Relaxed structures: amorphous SiO2/HfO2 with an oxide layer of 50% Pr and 50% Sc

Each slab has the added oxide between SiO2 below and HfO2 above. Learned potentials melted, quenched and relaxed it. DFT then relaxed only its middle, for up to 12 steps.

A slab (Hf24O108Pr4Sc4Si24), relaxed in r2SCAN:
164
Lattice="10.5 0 0 0 10.5 0 0 0 29" pbc="T T F"
O 6.974 1.133 5.145
O 4.211 0.313 5.326
O 9.504 0.503 5.335
O 8.792 3.213 5.335
O 1.548 0.157 5.37
Si 8.408 1.641 5.734
O 10.424 8.464 5.863
Si 5.689 0.572 5.996
Si 2.854 0.858 6.042
O 9.564 5.928 5.983
Si 0.152 10.073 6.029
O 3.076 2.492 6.117
Si 8.686 4.574 6.28
O 7.142 5.053 6.262
O 6.045 9.573 6.49
Si 9.586 7.378 6.76
O 4.683 4.481 6.879
O 8.088 7.968 6.86
O 5.433 1.809 7.032
Si 4.251 2.934 7.178
Si 5.97 5.375 7.326
O 8.391 1.663 7.369
O 5.741 6.997 7.405
Si 6.633 8.383 7.403
O 2.651 0.529 7.652
O 0.504 2.255 7.707
O 0.215 10.229 7.664
O 9.149 4.119 7.774
Si 9.465 2.589 8.171
Si 1.196 0.878 8.286
O 10.138 7.206 8.294
O 3.826 2.789 8.718
O 6.43 4.784 8.761
O 6.766 9.087 8.845
O 9.438 2.464 9.781
O 0.993 0.818 9.893
Si 9.991 7.414 9.895
O 9.49 8.96 10.105
O 5.05 0.093 10.192
Si 3.519 3.531 10.158
Si 6.261 4.112 10.222
Si 5.948 9.254 10.218
O 6.239 2.469 10.264
O 2.161 4.318 10.324
O 8.774 6.501 10.477
O 4.741 4.545 10.608
O 5.118 7.943 10.719
Si 10.343 1.578 10.789
O 0.749 7.184 10.891
Si 5.147 1.502 10.989
O 3.707 2.211 11.091
O 7.418 4.523 11.255
O 7.106 9.522 11.319
Si 8.709 9.58 11.353
O 9.219 0.618 11.516
Si 8.715 5.401 11.677
Sc 1.635 5.493 11.794
O 10.17 4.704 11.923
O 0.635 2.275 11.978
Si 4.497 7.8 12.239
O 2.993 7.211 12.299
O 5.599 1.271 12.553
O 4.515 9.377 12.736
O 9.07 8.922 12.778
O 8.489 5.968 13.186
Pr 0.984 8.476 13.177
Si 1.207 1.776 13.432
O 5.342 7.027 13.367
O 2.747 1.409 13.475
O 3.203 4.591 13.485
Si 5.371 10.492 13.496
O 0.383 0.398 13.742
O 1.013 6.181 13.849
Sc 10.096 4.507 14.078
O 6.868 10.131 14.141
Sc 9 0.202 14.152
O 8.546 3.191 14.154
Sc 3.04 6.245 14.43
Pr 7.354 7.486 14.36
O 0.95 3.018 14.462
O 2.662 8.27 14.835
O 4.606 0.289 14.922
Pr 3.628 2.864 14.898
O 9.733 8.866 15.091
O 5.942 2.34 15.643
O 6.578 5.472 15.622
Hf 7.472 3.673 15.666
O 8.408 0.907 15.93
O 9.253 4.906 16.071
Hf 3.583 9.397 16.12
Hf 6.397 0.403 16.177
O 5.762 8.807 16.231
O 2.075 0.211 16.26
O 3.256 5.831 16.505
Si 9.977 8.539 16.621
O 8.843 7.36 16.939
O 0.802 7.898 17.302
Si 9.163 5.79 17.427
Pr 5.564 6.628 17.401
O 3.421 2.798 17.508
O 7.725 2.87 17.633
O 9.938 9.852 17.565
O 4.212 0.159 17.782
O 3.587 8.058 17.812
Hf 2.279 1.178 17.913
O 0.394 2.199 17.924
O 7.227 0.12 17.973
Hf 9.012 1.237 18.031
Hf 2.102 6.546 18.046
O 0.063 5.447 18.238
O 7.894 5.477 18.375
O 5.397 4.881 18.9
O 2.317 4.911 19.223
Hf 3.928 3.6 19.28
Hf 0.549 3.674 19.343
Hf 7.171 3.807 19.335
O 2.054 10.223 19.311
Hf 0.262 9.07 19.425
Hf 4.1 9.381 19.407
O 5.767 7.894 19.521
Hf 7.318 9.376 19.542
O 9.168 0.094 19.732
O 9.123 2.879 19.759
O 1.875 7.647 19.81
O 9.111 7.944 19.819
O 2.143 2.448 19.85
O 5.633 2.567 19.852
O 5.672 10.334 20.063
O 0.373 3.698 21.49
O 3.865 3.699 21.487
O 7.376 3.696 21.49
O 0.371 8.947 21.483
O 3.868 8.946 21.482
O 7.377 8.946 21.484
O 0.369 1.17 21.685
O 3.867 1.169 21.682
O 7.373 1.169 21.679
O 0.368 6.417 21.683
O 3.871 6.418 21.683
O 7.369 6.417 21.679
Hf 2.118 2.285 21.974
Hf 5.62 2.283 21.966
Hf 9.121 2.287 21.972
Hf 2.119 7.532 21.965
Hf 5.621 7.533 21.967
Hf 9.12 7.535 21.965
Hf 0.369 4.948 23.076
Hf 3.868 4.947 23.074
Hf 7.369 4.949 23.073
Hf 0.369 10.195 23.07
Hf 3.868 10.194 23.069
Hf 7.372 10.198 23.069
O 2.121 3.651 23.45
O 5.616 3.652 23.438
O 9.124 3.652 23.448
O 2.122 8.898 23.439
O 5.621 8.901 23.438
O 9.123 8.901 23.44
O 2.118 0.841 23.5
O 5.62 0.842 23.492
O 9.119 0.844 23.499
O 2.118 6.094 23.497
O 5.621 6.095 23.5
O 9.116 6.096 23.497

A slab (Hf24O108Pr4Sc4Si24), relaxed in r2SCAN:
164
Lattice="10.5 0 0 0 10.5 0 0 0 29" pbc="T T F"
O 3.003 5.303 5.236
O 2.218 7.992 5.27
O 0.328 6.162 5.469
O 0.389 10.054 5.506
O 3.007 0.001 5.799
O 3.948 2.685 5.79
Si 1.937 6.441 5.774
O 8.006 0.011 5.928
O 5.602 4.932 6.016
O 9.13 8.247 5.995
Si 1.809 9.397 6.032
Si 4.059 4.326 6.082
O 8.254 5.712 6.234
Si 9.542 6.713 6.347
Si 9.46 9.825 6.29
Si 3.913 1.186 6.509
O 5.473 0.71 6.665
Si 6.841 5.403 7.014
Si 6.946 0.243 7.171
O 2.064 6.485 7.4
O 3.537 4.511 7.563
O 1.465 8.93 7.595
O 6.519 6.773 7.837
O 9.767 10.467 7.78
O 10.076 6.903 7.874
O 3.166 1.264 7.954
O 6.835 9.361 8.041
O 7.665 1.368 8.122
O 7.048 4.171 8.069
Si 1.074 7.456 8.235
Si 9.141 1.09 8.796
Si 2.731 5.17 8.75
O 5.285 2.507 8.865
Si 6.793 7.977 8.896
O 10.055 2.446 9.032
O 1.43 4.301 9.091
Si 4.01 1.617 9.292
Si 6.5 3.407 9.43
O 4.345 0.089 9.652
O 3.61 5.926 9.756
O 1.233 7.509 9.802
O 8.082 7.575 9.772
Si 0.345 3.468 10.004
O 5.616 8.332 9.983
O 9.029 0.166 10.106
O 7.469 2.408 10.341
O 3.364 2.473 10.475
O 9.846 4.551 10.633
O 6.026 4.402 10.655
Si 5.128 9.708 10.706
O 0.969 2.619 11.219
O 6.168 0.249 11.369
Si 7.987 7.447 11.42
Si 9.069 10.167 11.627
Si 7.087 1.548 11.699
Si 2.444 2.297 11.834
Sc 0.933 7.676 11.814
O 4.055 9.064 11.752
Pr 4.33 6.535 11.896
O 6.72 6.697 11.915
O 9.401 6.702 11.948
O 8.034 8.968 11.936
O 2.541 0.696 12.105
Si 9.497 5.013 12.155
O 2.033 6.196 12.193
O 10.466 9.644 12.151
Si 6.475 4.219 12.258
O 8.441 0.981 12.426
O 8.06 4.369 12.493
O 6.289 2.591 12.636
Si 3.108 9.9 12.862
O 2.875 3.255 13.027
O 10.46 4.679 13.345
O 5.49 4.962 13.252
O 2.062 8.809 13.369
O 4.208 10.351 13.934
Sc 1.936 5.043 13.954
O 3.736 6.449 14.424
Pr 0.018 10.346 14.557
O 5.895 8.291 14.68
O 1.592 1.262 14.812
O 0.955 6.592 14.842
O 7.709 5.684 15.058
Hf 5.744 6.189 15.122
Si 5.029 9.557 15.153
Pr 3.521 2.189 15.353
Sc 9.631 6.084 15.471
Sc 2.451 7.682 15.59
Pr 7.868 3.39 15.812
O 2.28 4.163 15.817
O 8.553 10.336 15.839
O 5.492 4.238 15.894
O 5.403 0.411 15.958
O 9.954 4.309 16.123
O 1.102 9.15 16.187
O 3.948 8.983 16.253
O 5.782 6.436 17.168
O 10.273 6.54 17.339
O 2.707 6.558 17.326
Hf 1.219 4.967 17.366
O 2.823 1.039 17.476
O 10.144 1.069 17.517
O 4.772 2.545 17.81
Hf 4.784 4.638 17.818
Hf 8.399 10.224 17.752
Hf 1.189 10.262 17.814
O 8.109 2.742 17.935
Hf 4.594 10.274 17.894
O 6.517 0.33 18.142
O 7.909 8.293 18.17
O 2.898 4.14 18.531
O 10.158 9.281 18.732
O 0.362 3.862 18.752
O 2.661 9.301 18.761
O 5.032 8.582 18.889
O 6.24 4.196 18.996
Hf 6.448 7.148 18.977
Hf 6.475 2.203 19.111
Hf 2.98 2.257 19.143
Hf 9.865 2.268 19.098
Hf 3.055 7.421 19.145
Hf 9.792 7.355 19.083
O 1.217 1.222 19.597
O 4.616 6.136 19.578
O 1.199 6.557 19.585
O 4.571 1.034 19.69
O 8.265 1.038 19.71
O 8.197 6.252 19.672
O 2.936 2.243 21.299
O 6.433 2.243 21.295
O 9.934 2.245 21.296
O 2.936 7.49 21.282
O 6.439 7.494 21.281
O 9.943 7.491 21.28
O 2.939 4.961 21.482
O 6.437 4.964 21.474
O 9.938 4.963 21.48
O 2.937 10.216 21.486
O 6.436 10.217 21.49
O 9.939 10.217 21.484
Hf 1.188 0.832 21.778
Hf 4.687 0.832 21.782
Hf 8.188 0.832 21.779
Hf 1.189 6.078 21.762
Hf 4.688 6.08 21.761
Hf 8.188 6.081 21.76
Hf 2.938 3.496 22.88
Hf 6.437 3.499 22.875
Hf 9.936 3.497 22.878
Hf 2.937 8.739 22.87
Hf 6.438 8.741 22.872
Hf 9.939 8.74 22.867
O 1.187 7.442 23.238
O 4.691 7.447 23.233
O 8.19 7.448 23.233
O 1.183 2.198 23.253
O 4.689 2.201 23.256
O 8.185 2.203 23.251
O 1.188 4.641 23.296
O 4.689 4.645 23.296
O 8.185 4.647 23.294
O 1.187 9.884 23.299
O 4.684 9.888 23.305
O 8.191 9.889 23.3

A slab (Hf24O108Pr4Sc4Si24), relaxed in r2SCAN:
164
Lattice="10.5 0 0 0 10.5 0 0 0 29" pbc="T T F"
O 5.545 3.432 5.344
O 0.218 3.483 5.34
O 7.656 1.917 5.413
O 2.867 2.865 5.378
O 0.972 0.906 5.476
O 0.403 8.743 5.533
O 8.999 10.304 5.533
O 8.203 4.44 5.749
O 10.279 6.094 5.65
Si 1.363 2.436 5.867
Si 7.058 3.302 5.961
Si 9.795 4.607 6.1
O 2.228 7.192 6.063
Si 0.024 10.211 6.054
Si 4.264 2.882 6.224
Si 7.805 0.562 6.278
Si 0.621 7.326 6.273
O 6.435 10.212 6.274
O 4.045 9.175 6.523
O 4.459 1.349 6.753
Si 3.308 7.849 7.072
Si 5.028 10.358 7.056
O 4.31 6.599 7.362
O 1.403 2.57 7.488
O 6.815 3.069 7.532
O 4.238 3.925 7.481
O 10.083 4.404 7.712
O 0.079 10.281 7.692
O 8.265 0.832 7.823
O 2.075 5.135 7.893
O 0.199 7.421 7.858
Si 3.682 5.298 8.115
Si 1.043 3.939 8.288
O 2.537 8.238 8.46
O 5.268 10.115 8.635
Si 9.358 0.05 8.744
O 5.699 4.983 8.891
O 8.691 9.094 8.948
Si 6.535 3.555 9.009
Si 1.111 7.854 9.154
O 7.279 7.019 9.367
O 5.852 2.296 9.703
O 3.601 5.814 9.759
O 1.134 3.58 9.864
O 0.728 9.27 9.853
Si 6.65 5.701 10.005
O 7.584 4.337 10.065
Si 7.906 8.32 10.082
O 9.676 0.742 10.174
Si 5.227 9.657 10.184
O 0.993 6.89 10.428
O 1.771 1.056 10.514
O 4.424 8.292 10.509
O 6.784 9.399 10.648
Si 0.575 0.03 10.81
O 3.548 2.842 10.811
Si 1.941 2.62 10.899
Si 4.927 2.02 10.996
Si 4.189 6.729 10.953
O 4.685 0.404 11.076
O 5.749 6.133 11.301
O 8.736 7.914 11.378
Sc 0.139 7.46 12.166
O 5.681 2.579 12.275
O 0.275 10.047 12.28
O 1.442 2.797 12.414
O 3.379 6.746 12.351
O 9.882 5.697 12.836
Pr 8.36 10.212 12.77
Sc 0.386 4.135 13.514
Pr 7.822 6.709 13.641
O 6.736 8.773 13.583
O 7.733 1.667 13.737
O 9.447 8.397 13.734
Si 6.269 2.317 13.814
Si 2.676 6.495 13.84
O 2.043 5.032 13.894
O 1.452 7.591 14.012
O 5.19 1.243 14.411
Pr 2.978 1.722 14.439
O 6.235 3.826 14.451
O 0.101 2.653 14.919
O 3.839 6.678 14.967
Pr 5.135 8.839 15.172
O 10.324 10.45 15.337
Hf 10.464 8.359 15.419
O 3.099 10.182 15.513
Sc 5.166 4.998 15.636
O 6.517 6.665 15.617
O 3.582 3.485 15.695
O 9.264 6.757 15.65
Si 0.009 1.432 15.939
O 1.426 1.538 16.835
O 1.34 8.283 17.09
O 6.51 9.032 17.105
O 9.413 1.548 17.209
O 6.641 4.748 17.221
Hf 7.924 6.509 17.166
O 9.207 8.725 17.271
O 6.811 1.516 17.422
O 1.55 5.106 17.37
O 3.935 8.469 17.427
O 9.152 4.884 17.483
O 4.092 5.215 17.464
Hf 2.8 10.273 17.493
O 3.872 1.522 17.562
Hf 2.854 3.43 17.565
Sc 7.912 3.239 17.82
Hf 2.688 6.785 17.799
Hf 7.872 10.336 17.792
O 6.538 6.849 18.771
O 1.228 10.281 18.838
Hf 5.384 1.552 18.931
Hf 0.092 5.027 18.862
Hf 0.03 8.487 18.852
Hf 5.386 8.567 18.892
Hf 0.167 1.553 18.956
O 1.289 3.189 18.968
Hf 5.479 5.053 18.959
O 1.286 6.835 19.216
O 9.268 6.808 19.231
O 6.522 3.284 19.282
O 4.016 3.384 19.302
O 4.011 10.229 19.315
O 6.56 10.275 19.306
O 9.288 3.174 19.383
O 4.022 6.818 19.404
O 9.242 10.323 19.357
O 5.157 1.537 21.015
O 10.408 1.538 21.017
O 5.159 5.04 21.017
O 10.409 5.039 21.018
O 5.159 8.538 21.018
O 10.409 8.538 21.017
O 2.63 1.536 21.212
O 7.88 1.536 21.211
O 2.63 5.034 21.212
O 7.881 5.035 21.213
O 2.631 8.534 21.213
O 7.88 8.535 21.213
Hf 3.744 3.285 21.5
Hf 8.996 3.284 21.501
Hf 3.745 6.785 21.502
Hf 8.995 6.786 21.501
Hf 3.744 10.285 21.5
Hf 8.994 10.285 21.5
Hf 1.158 1.534 22.601
Hf 6.407 1.534 22.601
Hf 1.158 5.033 22.603
Hf 6.409 5.033 22.602
Hf 1.159 8.532 22.602
Hf 6.408 8.533 22.601
O 2.304 3.284 23.026
O 5.113 3.288 22.973
O 7.554 3.283 23.025
O 10.362 3.287 22.975
O 2.303 6.781 23.025
O 5.112 6.788 22.976
O 7.553 6.783 23.024
O 10.362 6.789 22.977
O 2.304 10.283 23.023
O 5.112 10.289 22.973
O 7.554 10.283 23.023
O 10.363 10.287 22.974

A slab (Hf24O108Pr4Sc4Si24), relaxed in r2SCAN:
164
Lattice="10.5 0 0 0 10.5 0 0 0 29" pbc="T T F"
O 1.528 5.65 5.231
O 10.086 7.745 5.33
O 2.357 2.89 5.432
O 7.409 8.107 5.419
O 4.692 8.739 5.372
O 2.846 0.21 5.48
O 0.362 1.265 5.506
O 3.949 4.829 5.856
Si 0.961 7.053 5.912
O 2.122 8.178 5.851
O 8.904 10.155 5.9
Si 1.901 1.433 5.994
Si 2.369 4.428 5.986
O 8.444 2.309 6.131
O 6.804 4.389 6.144
Si 8.849 8.543 6.051
Si 3.306 9.261 6.078
Si 5.981 8.136 6.182
Si 9.491 1.085 6.351
Si 5.364 5.053 6.625
O 5.612 6.641 6.665
Si 8.04 3.655 6.955
O 9.398 4.539 7.207
O 1.598 4.3 7.441
O 0.579 6.617 7.429
O 6.166 9.104 7.49
O 1.927 1.31 7.627
O 8.875 8.168 7.625
O 3.611 9.394 7.678
O 9.86 1.13 7.939
Si 0.256 5.11 7.945
O 5.057 4.369 8.056
O 7.438 3.297 8.432
Si 4.966 9.235 8.569
Si 0.757 1.27 8.743
O 5.141 0.153 9.235
Si 6.046 3.744 9.159
Si 8.872 8.16 9.337
O 0.223 5.121 9.524
O 0.536 2.611 9.597
O 8.353 6.632 9.624
O 5.012 7.973 9.638
O 1.295 0.167 9.751
O 5.207 2.646 9.962
O 10.308 8.295 10.143
O 6.458 4.873 10.225
O 7.838 9.2 10.2
Si 1.09 3.959 10.265
O 2.651 4.102 10.4
Si 5.041 1.144 10.477
Si 7.644 5.784 10.794
Si 2.046 0.336 11.179
O 3.592 0.881 11.179
Si 5.338 7.573 11.195
O 6.402 0.836 11.306
Si 7.064 9.857 11.535
Si 0.694 8.237 11.553
O 1.972 9.292 11.641
O 6.813 6.87 11.687
O 0.567 4.2 11.795
O 8.526 4.865 11.778
O 5.62 9.028 11.894
O 1.166 1.384 12.026
O 4.396 6.555 11.951
O 1.373 6.825 11.998
Pr 2.9 4.878 12.504
Si 9.745 4.369 12.723
O 10.317 8.556 12.889
O 7.748 9.918 12.962
O 9.661 2.832 13.286
Si 0.614 2.023 13.425
Sc 5.881 5.863 13.699
O 4.852 4.059 13.831
O 1.752 3.07 13.945
O 10.072 5.464 13.864
Sc 0.809 7.058 13.997
O 0.454 0.764 14.408
O 4.566 1.354 14.508
Pr 5.42 9.592 14.476
O 7.478 5.59 14.681
O 4.939 7.213 14.658
Pr 9.191 9.728 14.728
O 2.375 6.025 14.817
Si 4.882 2.876 14.992
O 3.235 9.122 15.387
O 10.165 7.75 15.511
O 7.195 8.842 15.609
Sc 1.646 4.187 15.722
Pr 2.4 0.856 15.839
O 6.219 2.957 15.904
Hf 8.942 6.044 15.856
O 3.578 3.184 16.006
Hf 3.503 7.375 16.167
O 10.436 4.891 16.382
O 0.809 2.478 16.523
O 5.462 10.175 17.271
O 1.825 7.226 17.372
O 5.129 7.495 17.426
O 1.242 9.997 17.373
O 8.354 4.78 17.5
O 8.563 7.273 17.452
O 8.813 9.862 17.49
Hf 6.897 8.699 17.628
O 5.111 4.809 17.657
Sc 0.023 8.37 17.699
Hf 6.776 3.52 17.761
O 1.966 4.463 17.776
Hf 10.141 3.355 17.881
O 8.353 2.225 18.078
Hf 3.671 3.414 18.116
O 3.083 1.462 18.211
O 5.439 2.349 18.74
Hf 5.003 0.42 19.031
Hf 1.619 0.323 19.139
Hf 8.869 0.523 19.104
O 0.127 1.733 19.093
Hf 1.744 6.034 19.121
Hf 8.587 6.057 19.198
Hf 5.158 6.209 19.194
O 10.437 7.043 19.227
O 6.91 7.3 19.32
O 10.289 4.538 19.539
O 3.407 7.017 19.483
O 6.926 10.082 19.458
O 6.937 4.646 19.612
O 10.403 9.706 19.633
O 3.475 4.494 19.738
O 3.396 9.882 19.67
O 1.658 0.504 21.285
O 5.159 0.502 21.287
O 8.661 0.505 21.286
O 1.661 5.752 21.284
O 5.16 5.752 21.282
O 8.659 5.754 21.284
O 1.663 3.226 21.48
O 5.161 3.226 21.481
O 8.661 3.227 21.48
O 1.665 8.477 21.482
O 5.162 8.476 21.482
O 8.661 8.478 21.481
Hf 3.412 4.34 21.768
Hf 6.911 4.341 21.768
Hf 10.412 4.341 21.767
Hf 3.414 9.591 21.772
Hf 6.912 9.591 21.771
Hf 10.413 9.591 21.769
Hf 1.662 1.754 22.869
Hf 5.162 1.756 22.871
Hf 8.662 1.756 22.869
Hf 1.663 7.004 22.869
Hf 5.161 7.003 22.869
Hf 8.661 7.005 22.868
O 3.41 0.463 23.241
O 6.911 0.462 23.241
O 10.412 0.459 23.241
O 3.414 5.712 23.238
O 6.91 5.711 23.239
O 10.41 5.709 23.239
O 3.412 2.904 23.298
O 6.912 2.903 23.295
O 10.412 2.9 23.292
O 10.412 8.149 23.292
O 3.412 8.153 23.3
O 6.911 8.152 23.297

A slab (Hf24O108Pr4Sc4Si24), relaxed in r2SCAN:
164
Lattice="10.5 0 0 0 10.5 0 0 0 29" pbc="T T F"
O 2.196 9.582 5.164
O 3.457 1.497 5.304
O 4.907 9.695 5.323
O 2.229 6.995 5.449
O 3.56 4.339 5.547
O 10.252 8.343 5.68
Si 3.481 10.419 5.735
Si 1.383 8.343 5.883
O 7.583 8.795 5.935
Si 3.714 2.834 6.234
Si 2.72 5.62 6.213
O 10.402 2.577 6.444
Si 6.082 9.27 6.399
O 9.355 0.16 6.52
O 1.267 4.969 6.534
Si 9.071 9.065 6.591
O 5.261 2.635 6.754
O 6.335 0.138 7.215
Si 0.986 3.529 7.208
Si 9.438 1.567 7.3
O 2.467 2.821 7.33
O 5.471 8.047 7.263
O 3.37 10.364 7.375
O 7.912 2.169 7.453
O 3.667 6.087 7.46
O 1.453 8.596 7.489
Si 6.341 1.71 7.57
O 9.073 8.654 8.179
Si 4.519 7.212 8.272
Si 2.511 9.425 8.393
O 0.241 3.894 8.582
O 10.253 1.353 8.694
O 9.43 6.233 8.92
O 3.45 8.221 8.983
O 5.89 1.884 9.118
Si 8.923 7.663 9.397
O 5.168 6.414 9.47
O 1.746 10.239 9.593
Si 10.219 4.965 9.681
O 7.358 7.704 9.712
Si 0.626 0.964 10.002
Si 6.397 6.679 10.447
O 4.433 3.707 10.526
Si 5.453 2.5 10.554
O 9.232 3.984 10.586
O 7.098 5.296 10.632
O 0.913 5.408 10.63
O 9.769 8.056 10.697
O 1.678 1.839 10.888
O 7.42 10.081 10.963
O 9.998 0.494 11.064
O 6.862 2.873 11.354
Si 7.858 4.138 11.4
O 4.764 1.277 11.452
Pr 2.59 4.303 11.645
O 4.287 9.251 11.724
Si 8.679 0.033 11.85
Sc 2.873 0.258 11.785
O 5.949 7.286 11.877
O 3.328 6.616 11.959
Si 4.433 7.714 12.246
Si 10.221 8.231 12.221
Sc 6.038 10.403 12.264
O 1.221 8.736 12.352
O 7.933 0.998 12.931
O 8.144 4.701 12.917
O 9.173 9.307 12.864
O 10.055 6.768 13.112
O 3.034 0.574 13.683
Si 9.177 5.55 13.877
Pr 1.969 7.108 13.917
O 4.349 7.902 13.89
O 2.469 4.749 13.991
O 6.445 9.55 14.192
O 10.069 4.38 14.565
Sc 8.311 0.373 14.807
O 10.263 1.136 14.842
Si 5.31 8.695 15
O 8.305 6.196 15.066
O 1.811 9.193 15.129
Si 2.934 10.378 15.143
O 4.862 4.202 15.368
O 4.377 9.856 15.651
Hf 10.293 2.846 15.866
Pr 6.939 4.316 15.87
Hf 3.044 4.624 15.888
O 9.032 9.464 15.952
O 8.162 2.082 16.053
O 1.982 6.409 16.094
O 5.612 7.534 16.061
Sc 0.379 10.197 16.203
O 2.354 0.789 16.357
O 1.621 3.375 16.648
Pr 8.702 7.415 17.066
O 0.021 1.41 17.516
O 9.409 3.765 17.598
O 6.869 5.822 17.721
O 0.404 8.715 17.733
O 3.658 5.734 17.762
O 3.946 3.091 17.923
O 10.46 6.147 17.941
O 6.556 3.194 17.996
Hf 1.794 7.004 18.011
O 3.487 8.337 17.996
O 6.887 8.541 18.004
Hf 2.147 1.863 18.111
Hf 5.287 7.202 18.08
Hf 8.439 1.985 18.197
Si 5.257 2.136 18.631
O 6.517 0.975 18.716
O 4.062 0.902 18.786
O 8.895 0.296 19.218
O 1.659 0.292 19.346
Hf 10.276 4.703 19.323
Hf 3.512 4.548 19.469
Hf 6.982 4.685 19.501
O 1.783 5.609 19.54
Hf 0.012 9.578 19.506
Hf 3.374 9.604 19.509
Hf 7.165 9.662 19.536
O 1.833 3.087 19.75
O 5.242 5.749 19.74
O 8.656 5.662 19.806
O 8.646 3.071 19.914
O 5.237 8.628 19.913
O 5.214 3.045 20.03
O 1.727 8.313 19.968
O 8.797 8.431 19.958
O 3.485 4.286 21.619
O 6.987 4.288 21.618
O 10.486 4.287 21.617
O 3.482 9.534 21.599
O 6.984 9.535 21.601
O 10.486 9.535 21.599
O 3.49 1.761 21.808
O 6.989 1.764 21.809
O 10.487 1.764 21.808
O 3.487 7.009 21.802
O 6.986 7.009 21.801
O 10.486 7.009 21.8
Hf 1.739 2.878 22.104
Hf 5.238 2.878 22.105
Hf 8.737 2.879 22.104
Hf 1.737 8.126 22.084
Hf 5.237 8.126 22.084
Hf 8.737 8.125 22.084
Hf 3.488 0.287 23.187
Hf 6.989 0.289 23.188
Hf 10.488 0.289 23.187
Hf 3.486 5.546 23.198
Hf 6.986 5.546 23.198
Hf 10.486 5.545 23.197
O 1.738 1.439 23.623
O 5.24 1.438 23.626
O 8.738 1.438 23.626
O 1.735 4.253 23.573
O 5.236 4.254 23.572
O 8.735 4.253 23.573
O 1.736 6.695 23.617
O 5.236 6.696 23.619
O 8.736 6.695 23.619
O 1.738 9.501 23.552
O 5.235 9.5 23.551
O 8.74 9.498 23.552

A slab (Hf24O108Pr4Sc4Si24), relaxed in r2SCAN:
164
Lattice="10.5 0 0 0 10.5 0 0 0 29" pbc="T T F"
O 2.8 1.732 5.118
O 3.78 4.45 5.211
O 2.109 9.531 5.35
O 5.702 6.305 5.466
O 2.849 6.98 5.543
Si 3.501 2.99 5.9
Si 4.111 5.93 5.862
O 8.087 7.658 5.936
Si 2.239 0.499 6.048
O 0.204 7.961 6.248
Si 1.842 8.138 6.192
O 8.111 5.045 6.339
Si 7.133 6.383 6.338
O 4.866 2.257 6.39
O 0.777 1.049 6.475
O 9.102 10.183 6.454
Si 9.228 8.556 6.706
O 8.94 2.442 6.763
Si 9.775 1.052 7.063
O 2.535 3.349 7.165
O 3.264 0.193 7.33
Si 8.142 3.76 7.364
O 4.159 5.885 7.486
O 6.579 3.515 7.642
O 2.259 8.384 7.761
Si 5.511 2.351 7.864
O 6.653 6.576 7.88
O 4.837 8.443 7.894
Si 3.508 9.333 8.224
Si 5.133 6.892 8.329
O 8.918 8.432 8.296
O 6.283 1.079 8.51
O 9.939 0.973 8.682
Si 2.794 3.078 8.734
O 4.367 2.756 8.933
O 8.663 4.085 8.875
O 1.799 1.958 9.312
O 2.462 4.478 9.485
O 3.679 9.733 9.736
O 4.965 6.668 9.895
Si 8.775 8.573 9.883
Si 6.856 0.77 10.004
Si 0.336 1.649 9.988
Si 7.721 3.749 10.181
O 6.215 4.365 10.156
O 7.883 9.963 10.221
O 7.616 2.144 10.468
O 10.27 8.451 10.546
O 10.319 3.115 10.626
O 7.97 7.337 10.579
O 1.962 6.75 10.721
Si 2.492 5.213 10.901
Si 5.402 5.524 10.949
O 5.595 0.506 10.983
O 0.425 0.653 11.218
Si 4.402 9.825 11.183
O 8.386 4.606 11.409
Si 0.609 7.343 11.425
O 10.106 6.01 11.483
O 3.977 5.05 11.572
Si 10.329 4.29 11.788
Si 8.14 6.28 11.847
O 5.298 8.696 11.914
O 1.512 4.521 12.005
O 6.422 6.008 12.115
O 3.118 9.854 12.146
O 0.933 7.982 12.859
Sc 0.978 10.132 12.858
Pr 7.21 9.675 13.126
O 9.866 3.911 13.274
O 8.468 6.955 13.255
O 3.465 2.878 13.712
O 4.059 6.814 13.765
Hf 4.134 8.847 13.844
O 9.578 9.844 13.838
O 5.157 0.193 13.859
Sc 5.991 6.26 14.273
Pr 2.892 4.911 14.373
O 6.209 8.201 14.401
O 2.295 10.387 14.357
O 7.145 4.51 14.58
Hf 3.658 1.322 14.755
Hf 9.093 4.294 15.07
Pr 10.143 7.99 15.077
O 0.754 4.231 15.551
O 4.881 4.938 15.579
O 1.811 8.026 15.818
O 8.906 6.11 15.938
O 4.234 9.086 15.861
O 5.1 1.884 16.134
O 8.248 2.837 16.126
O 2.238 2.036 16.296
Hf 6.239 3.64 16.252
Si 1.386 3.35 16.753
Si 3.002 8.608 16.754
O 2.359 4.369 17.622
O 0.255 2.593 17.702
O 7.023 4.951 17.709
O 10.243 7.658 17.702
O 3.016 9.991 17.802
O 6.658 10.164 17.809
Pr 8.523 1.17 17.861
O 3.162 7.445 17.876
O 10.485 10.374 17.921
Hf 5.017 0.847 17.995
Hf 8.682 6.269 18.023
O 10.264 5.104 18.098
O 6.274 2.45 18.267
Sc 1.393 6.464 18.3
Hf 1.631 1.034 18.462
O 3.535 2.015 18.729
O 8.268 7.868 19.195
Hf 10.214 9.009 19.422
O 8.592 2.723 19.522
Hf 6.869 3.952 19.518
Hf 3.11 3.799 19.55
Hf 10.303 3.757 19.586
O 5.139 7.891 19.649
Hf 6.664 9.069 19.574
O 1.362 7.819 19.736
Sc 3.315 8.672 19.652
O 5.054 0.028 19.907
O 1.413 2.547 19.888
O 4.954 4.614 19.883
O 1.561 5.138 19.997
O 8.472 5.237 19.951
O 1.461 10.348 20.025
O 8.542 10.319 19.972
O 3.246 3.969 21.645
O 6.746 3.968 21.647
O 10.246 3.97 21.648
O 3.247 9.217 21.645
O 6.746 9.218 21.646
O 10.245 9.219 21.645
O 3.247 1.245 21.841
O 6.747 1.246 21.843
O 10.246 1.246 21.842
O 3.247 6.496 21.843
O 6.748 6.495 21.842
O 10.248 6.497 21.839
Hf 1.495 0.133 22.127
Hf 4.997 0.132 22.13
Hf 8.495 0.134 22.13
Hf 1.496 5.383 22.13
Hf 4.996 5.383 22.13
Hf 8.497 5.383 22.13
Hf 3.247 2.719 23.229
Hf 6.746 2.72 23.231
Hf 10.247 2.719 23.231
Hf 3.247 7.969 23.23
Hf 6.748 7.968 23.23
Hf 10.247 7.968 23.228
O 1.499 4.013 23.602
O 4.992 4.013 23.603
O 8.493 4.015 23.605
O 1.495 9.263 23.601
O 4.996 9.263 23.603
O 8.495 9.263 23.603
O 1.496 1.572 23.653
O 4.996 1.573 23.654
O 8.497 1.574 23.655
O 1.495 6.822 23.655
O 4.997 6.823 23.655
O 8.499 6.822 23.655
